Relaxed structures: F-43m ZnSe(110) on Pm-3m SrTiO3(110)

3 cells of ZnSe(110) on 3 of SrTiO3(110), with [1-1-2] along [1-11]; the film is strained by −2.2% and −2.2% in the plane and +1.7% along its normal. The learned potential PET-MAD placed the film on the substrate, for up to three pairs of terminations. DFT then relaxed up to 6 Å on each side of the interface, with the rest of the substrate held and the rest of the film rigid, and the same atoms of each slab alone.

The interface (63 O, 30 Se, 21 Sr, 21 Ti and 30 Zn atoms), relaxed in r2SCAN+rVV10:
165
Lattice="3.902 5.5182 0 -7.804 5.5182 0 0 0 53.76" pbc="T T F"
O -5.85 4.438 7.298
O -1.948 4.438 7.298
O 1.954 4.438 7.298
O 0.002 2.602 8.204
O -3.9 8.12 8.204
O 0.002 8.12 8.204
Ti -1.95 3.034 8.327
Ti 1.952 3.034 8.327
Ti -1.95 8.552 8.327
Sr 0.002 0.075 8.38
Sr -3.901 5.593 8.38
Sr 0.001 5.593 8.38
O -5.852 6.721 9.617
O -1.95 6.721 9.617
O 1.952 6.721 9.617
O -1.952 3.964 9.877
O 1.951 3.964 9.877
O -1.952 9.482 9.877
O -3.902 5.501 11.112
O 0 5.502 11.112
Ti -5.851 5.583 11.104
Ti -1.949 5.583 11.104
Ti 1.953 5.583 11.104
O -3.902 11.02 11.112
Sr -3.901 2.793 11.151
Sr 0.001 2.793 11.151
Sr -3.901 8.312 11.151
O -1.951 1.38 12.497
O -5.853 4.139 12.497
O -1.951 4.139 12.497
O 1.951 4.139 12.497
O -5.853 6.898 12.497
O -1.951 6.898 12.497
Sr 0 0 13.877
O -3.902 2.759 13.877
Ti -1.951 2.759 13.877
O 0 2.759 13.877
Ti 1.951 2.759 13.877
Sr -3.902 5.518 13.877
Sr 0 5.518 13.877
O -3.902 8.277 13.877
Ti -1.951 8.277 13.877
O -1.951 1.38 15.256
O -5.853 4.139 15.256
O -1.951 4.139 15.256
O 1.951 4.139 15.256
O -5.853 6.898 15.256
O -1.951 6.898 15.256
O 0 0 16.636
Sr -3.902 2.759 16.636
Sr 0 2.759 16.636
Ti -5.853 5.518 16.636
O -3.902 5.518 16.636
Ti -1.951 5.518 16.636
O 0 5.518 16.636
Ti 1.951 5.518 16.636
Sr -3.902 8.277 16.636
O -1.951 1.38 18.015
O -5.853 4.139 18.015
O -1.951 4.139 18.015
O 1.951 4.139 18.015
O -5.853 6.898 18.015
O -1.951 6.898 18.015
Sr 0 0 19.395
O -3.902 2.759 19.395
Ti -1.951 2.759 19.395
O 0 2.759 19.395
Ti 1.951 2.759 19.395
Sr -3.902 5.518 19.395
Sr 0 5.518 19.395
O -3.902 8.277 19.395
Ti -1.951 8.277 19.395
O -5.83 4.136 20.741
O -1.949 4.174 20.719
O 1.934 4.178 20.666
O -1.945 1.412 20.827
O -1.97 6.919 20.847
O -5.84 6.924 20.86
Sr -0.028 2.725 22.087
Sr -3.881 2.773 22.117
Sr -3.901 8.281 22.104
O -3.894 10.951 22.111
O -3.893 5.456 22.185
Ti -1.954 5.534 22.16
O -0.006 5.536 22.152
Ti 1.958 5.534 22.165
Ti -5.863 5.555 22.183
O 1.888 3.853 23.235
O -1.878 3.904 23.346
O -1.952 9.46 23.43
O -5.878 6.592 23.73
O 2.017 6.64 23.662
O -1.976 6.666 23.735
Ti 1.9 2.934 24.812
Ti -1.984 8.362 24.828
Ti -1.886 2.957 24.901
Sr 0.044 5.656 24.855
O -3.941 8.171 24.865
O 0.066 8.167 24.862
O -0.011 2.471 24.988
Sr -3.935 5.471 24.994
Sr -3.919 10.977 25.073
O 1.797 4.352 25.784
O -1.787 4.459 25.901
O -1.886 9.549 26.199
Se -2.092 2.283 27.913
Se -3.23 6.518 27.888
Zn -1.728 4.647 27.963
Zn -2.37 8.848 28.011
Se -4.422 10.023 28.159
Zn -0.184 1.203 28.747
Se -0.111 5.233 29.896
Se -5.004 3.629 30.041
Zn -4.266 5.945 30.013
Zn 2.034 4.13 30.092
Zn 0.66 7.514 30.052
Se -6.287 7.298 30.217
Se -1.907 2.568 32.045
Zn -2.432 8.672 32.043
Zn 0.121 1.269 32.147
Zn -1.17 4.889 32.068
Se -3.104 6.345 32.104
Se -4.455 10.003 32.113
Zn 2.091 4.019 34.118
Se 0.103 5.385 34.118
Zn -4.412 5.858 34.118
Se -6.4 7.225 34.118
Zn 0.79 7.698 34.118
Se -1.197 9.064 34.118
Zn 0.14 1.26 36.148
Se -1.848 2.626 36.149
Zn -1.161 4.939 36.148
Se -3.148 6.305 36.149
Zn -2.461 8.617 36.148
Se -4.449 9.984 36.149
Zn 2.091 4.019 38.179
Se 0.103 5.385 38.179
Zn -4.412 5.858 38.179
Se -6.4 7.225 38.179
Zn 0.79 7.698 38.179
Se -1.197 9.064 38.179
Zn 0.14 1.26 40.209
Se -1.848 2.626 40.21
Zn -1.161 4.939 40.209
Se -3.148 6.305 40.21
Zn -2.461 8.617 40.209
Se -4.449 9.984 40.21
Zn 2.076 4.015 42.207
Zn -4.427 5.854 42.207
Zn 0.776 7.694 42.207
Se 0.082 5.379 42.26
Se -6.421 7.218 42.26
Se -1.218 9.058 42.26
Se -1.844 2.631 44.229
Se -3.145 6.309 44.229
Se -4.445 9.988 44.229
Zn 0.158 1.269 44.359
Zn -1.143 4.948 44.359
Zn -2.443 8.627 44.359
Zn 1.7 3.884 45.823
Zn -4.803 5.723 45.823
Zn 0.4 7.562 45.823
Se -0.031 5.342 46.478
Se -6.534 7.181 46.478
Se -1.332 9.02 46.478

The strained slab of F-43m ZnSe(110) alone (30 Se and 30 Zn atoms), relaxed in r2SCAN+rVV10:
60
Lattice="3.902 5.5182 0 -7.804 5.5182 0 0 0 32" pbc="T T F"
Se -1.971 2.584 6.683
Se -3.272 6.261 6.682
Se -4.572 9.94 6.684
Zn -0.243 1.125 7.342
Zn -1.544 4.804 7.341
Zn -2.844 8.483 7.342
Zn -3.082 2.193 8.805
Zn 2.12 4.032 8.805
Zn -4.383 5.87 8.804
Se 0.117 5.393 8.935
Se -6.386 7.231 8.935
Se -1.185 9.07 8.935
Se -1.858 2.624 10.906
Se -3.16 6.303 10.905
Se -4.46 9.98 10.905
Zn 0.137 1.26 10.958
Zn -1.164 4.94 10.958
Zn -2.464 8.618 10.958
Zn 2.104 4.022 12.957
Se 0.116 5.389 12.958
Zn -4.399 5.862 12.957
Se -6.387 7.228 12.958
Zn 0.803 7.701 12.957
Se -1.184 9.068 12.958
Zn 0.153 1.263 14.988
Se -1.835 2.63 14.988
Zn -1.148 4.942 14.988
Se -3.135 6.309 14.988
Zn -2.448 8.621 14.988
Se -4.436 9.987 14.988
Zn 2.104 4.022 17.018
Se 0.116 5.389 17.019
Zn -4.399 5.862 17.018
Se -6.387 7.228 17.019
Zn 0.803 7.701 17.018
Se -1.184 9.068 17.019
Zn 0.153 1.263 19.049
Se -1.835 2.63 19.049
Zn -1.148 4.942 19.049
Se -3.135 6.309 19.049
Zn -2.448 8.621 19.049
Se -4.436 9.987 19.049
Zn 2.09 4.018 21.047
Zn -4.414 5.857 21.047
Zn 0.789 7.697 21.047
Se 0.096 5.383 21.1
Se -6.408 7.222 21.1
Se -1.205 9.061 21.1
Se -1.831 2.634 23.069
Se -3.132 6.313 23.069
Se -4.432 9.992 23.069
Zn 0.171 1.272 23.199
Zn -1.129 4.951 23.199
Zn -2.43 8.63 23.199
Zn 1.713 3.887 24.663
Zn -4.79 5.726 24.663
Zn 0.413 7.566 24.663
Se -0.018 5.345 25.318
Se -6.521 7.184 25.318
Se -1.319 9.024 25.318
